Relaxed surfaces of KNdTi2O6 (Fm-3m)

Miller indices refer to the conventional cell with roughly a = 7.8 Å. A slab's termination, or an adsorbate's site, needn't be the most stable one. Unless it was free, the lattice is the bulk crystal's, which may come from another functional.

A (110) slab (4 K, 4 Nd, 24 O and 8 Ti atoms), relaxed in r2SCAN+rVV10 with the first 16 atoms held:
40
Lattice="5.48 0 0 0 7.7499 0 0 0 26.5201" pbc="T T F"
K 0 0 11.89
O 2.74 0 11.89
Ti 2.74 1.937 11.89
Nd 0 3.875 11.89
O 2.74 3.875 11.89
Ti 2.74 5.812 11.89
O 1.37 1.937 13.26
O 4.11 1.937 13.26
O 1.37 5.812 13.26
O 4.11 5.812 13.26
O 0 0 14.63
Nd 2.74 0 14.63
Ti 0 1.937 14.63
O 0 3.875 14.63
K 2.74 3.875 14.63
Ti 0 5.812 14.63
O 1.589 1.628 8.124
O 1.589 6.122 8.124
K 2.777 3.875 8.741
O 5.048 0 8.928
O 5.426 3.875 8.983
Ti 0.195 1.946 9.122
Ti 0.195 5.804 9.122
Nd 2.808 0 9.344
O 3.9 1.967 10.383
O 3.9 5.783 10.383
O 1.133 1.993 10.682
O 1.133 5.757 10.682
O 3.873 1.882 15.838
O 3.873 5.868 15.838
O 1.16 1.908 16.137
O 1.16 5.842 16.137
Nd 0.068 3.875 17.176
Ti 2.935 1.929 17.398
Ti 2.935 5.821 17.398
O 2.685 0 17.537
O 2.308 3.875 17.592
K 0.037 0 17.779
O 4.329 2.247 18.396
O 4.329 5.503 18.396

A (110) slab (4 K, 4 Nd, 24 O and 8 Ti atoms), relaxed in r2SCAN+rVV10 with the first 20 atoms held:
40
Lattice="5.48 0 0 0 7.7499 0 0 0 25.1501" pbc="T T F"
O 1.37 1.937 10.52
O 4.11 1.937 10.52
O 1.37 5.812 10.52
O 4.11 5.812 10.52
K 0 0 11.89
O 2.74 0 11.89
Ti 2.74 1.937 11.89
Nd 0 3.875 11.89
O 2.74 3.875 11.89
Ti 2.74 5.812 11.89
O 1.37 1.937 13.26
O 4.11 1.937 13.26
O 1.37 5.812 13.26
O 4.11 5.812 13.26
O 0 0 14.63
Nd 2.74 0 14.63
Ti 0 1.937 14.63
O 0 3.875 14.63
K 2.74 3.875 14.63
Ti 0 5.812 14.63
K 2.74 3.875 7.265
O 1.401 1.671 7.859
O 4.079 1.671 7.859
O 1.401 6.079 7.859
O 4.079 6.079 7.859
Nd 2.74 0 8.901
Ti 0 1.985 8.972
Ti 0 5.765 8.972
O 0 0 9.295
O 0 3.875 9.324
O 1.357 1.932 16.224
O 4.123 1.932 16.224
O 1.357 5.818 16.224
O 4.123 5.818 16.224
Nd 0 3.875 16.998
Ti 2.74 1.914 17.41
Ti 2.74 5.836 17.41
K 0 0 17.639
O 2.74 0 17.827
O 2.74 3.875 17.792

A (211) slab (7 K, 7 Nd, 42 O and 14 Ti atoms), relaxed in r2SCAN+rVV10 with the first 26 atoms held:
70
Lattice="5.48 0 0 0 13.4233 0 0 0 26.6336" pbc="T T F"
K 0 0 11.735
O 2.74 0 11.735
Ti 0 3.356 11.735
Nd 0 6.712 11.735
O 2.74 6.712 11.735
Ti 0 10.067 11.735
O 1.37 4.474 12.526
O 4.11 4.474 12.526
O 1.37 11.186 12.526
O 4.11 11.186 12.526
O 0 2.237 13.317
Nd 2.74 2.237 13.317
Ti 2.74 5.593 13.317
O 0 8.949 13.317
K 2.74 8.949 13.317
Ti 2.74 12.305 13.317
O 1.37 0 14.108
O 4.11 0 14.108
O 1.37 6.712 14.108
O 4.11 6.712 14.108
Ti 0 1.119 14.899
K 0 4.474 14.899
O 2.74 4.474 14.899
Ti 0 7.83 14.899
Nd 0 11.186 14.899
O 2.74 11.186 14.899
O 5.443 11.7 7.245
O 0.005 4.518 7.476
K 5.406 9.201 8.005
O 2.84 2.393 8.624
Nd 5.264 2.593 8.689
Ti 5.362 5.793 8.695
Ti 0.117 12.439 8.731
O 2.773 9.382 8.817
O 3.855 6.727 8.959
O 4.447 0.404 9.18
O 1.825 13.046 9.234
O 1.144 6.903 9.425
Ti 2.74 8.013 9.944
Ti 2.771 1.185 9.952
K 2.628 4.59 10.1
O 5.328 4.594 10.123
O 5.258 11.166 10.065
Nd 2.753 11.125 10.392
O 1.163 2.223 10.7
O 4.284 8.748 10.942
O 1.481 9.107 11.001
O 3.961 2.315 11.057
O 3.961 2.159 15.577
O 1.481 8.791 15.633
O 4.284 9.15 15.691
O 1.163 2.252 15.934
Nd 2.753 6.773 16.241
K 2.628 13.307 16.534
O 5.328 13.304 16.511
O 5.258 6.732 16.568
Ti 2.771 3.29 16.681
Ti 2.74 9.884 16.689
O 1.144 10.994 17.209
O 1.825 4.851 17.4
O 4.447 4.07 17.454
O 3.855 11.17 17.674
O 2.773 8.516 17.817
Nd 5.264 1.881 17.945
Ti 0.117 5.459 17.902
Ti 5.362 12.105 17.939
O 2.84 2.082 18.009
K 5.406 8.697 18.628
O 0.005 13.38 19.158
O 5.443 6.197 19.389

A (100) slab (3 K, 3 Nd, 18 O and 6 Ti atoms), relaxed in r2SCAN+rVV10 with the first 10 atoms held:
30
Lattice="5.48 0 0 0 5.48 0 0 0 25.2474" pbc="T T F"
Nd 0 0 11.655
O 2.74 0 11.655
O 0 2.74 11.655
K 2.74 2.74 11.655
Ti 2.74 0 13.592
O 1.37 1.37 13.592
O 4.11 1.37 13.592
Ti 0 2.74 13.592
O 1.37 4.11 13.592
O 4.11 4.11 13.592
K 0 0 7.576
O 2.74 0 7.766
O 0 2.74 7.766
Nd 2.74 2.74 8.175
Ti 2.74 0 9.636
Ti 0 2.74 9.636
O 1.386 1.386 9.694
O 4.094 1.386 9.694
O 1.386 4.094 9.694
O 4.094 4.094 9.694
K 0 0 15.592
O 2.74 0 15.587
O 0 2.74 15.587
Nd 2.74 2.74 15.808
Ti 2.74 0 17.396
Ti 0 2.74 17.396
O 1.419 1.419 17.488
O 4.061 1.419 17.488
O 1.419 4.061 17.488
O 4.061 4.061 17.488

A (210) slab (6 K, 6 Nd, 36 O and 12 Ti atoms), relaxed in r2SCAN+rVV10 with the first 20 atoms held:
60
Lattice="7.7499 0 0 -3.875 8.6647 0 0 0 25.0912" pbc="T T F"
O 0 2.599 11.246
Ti 1.937 2.599 11.246
O 3.875 2.599 11.246
Ti 5.812 2.599 11.246
O -1.937 6.932 11.246
O 1.937 6.932 11.246
K 0 0 12.112
Nd 3.875 0 12.112
O -1.937 4.332 12.112
O 1.937 4.332 12.112
O 1.937 1.733 12.979
O 5.812 1.733 12.979
Ti -1.937 6.065 12.979
O 0 6.065 12.979
Ti 1.937 6.065 12.979
O 3.875 6.065 12.979
Nd 0 3.466 13.845
K 3.875 3.466 13.845
O -1.937 7.798 13.845
O 1.937 7.798 13.845
O 3.875 4.19 7.434
O 0 4.026 7.463
O 1.695 0.307 7.909
O 6.054 0.307 7.909
Ti -1.958 4.42 7.89
Ti 1.958 4.42 7.89
K 3.875 1.666 8.339
O -2.034 5.981 8.654
O 2.034 5.981 8.654
Nd 0 1.607 8.834
O 1.914 3.361 9.316
O 5.836 3.361 9.316
Ti -1.9 7.932 9.303
Ti 1.9 7.932 9.303
O 0 7.884 9.546
O 3.875 7.767 9.604
O 1.928 0.877 10.431
O 5.822 0.877 10.431
K 0 5.28 10.373
Nd 3.875 5.605 10.539
Ti 1.893 0.828 14.721
Ti 5.857 0.828 14.721
O 0 0.91 14.693
O 3.875 0.86 14.65
O -1.831 5.045 14.685
O 1.831 5.045 14.685
O 1.935 2.573 15.67
O 5.815 2.573 15.67
K 0 6.941 15.844
Nd 3.875 7.194 15.865
Ti -1.937 4.459 16.415
Ti 1.937 4.459 16.415
O 1.922 0.115 16.474
O 5.828 0.115 16.474
O 0 4.263 16.712
Nd 3.875 1.596 16.82
O 3.875 3.835 16.891
O -2.342 6.023 17.1
O 2.342 6.023 17.1
K 0 1.722 17.386
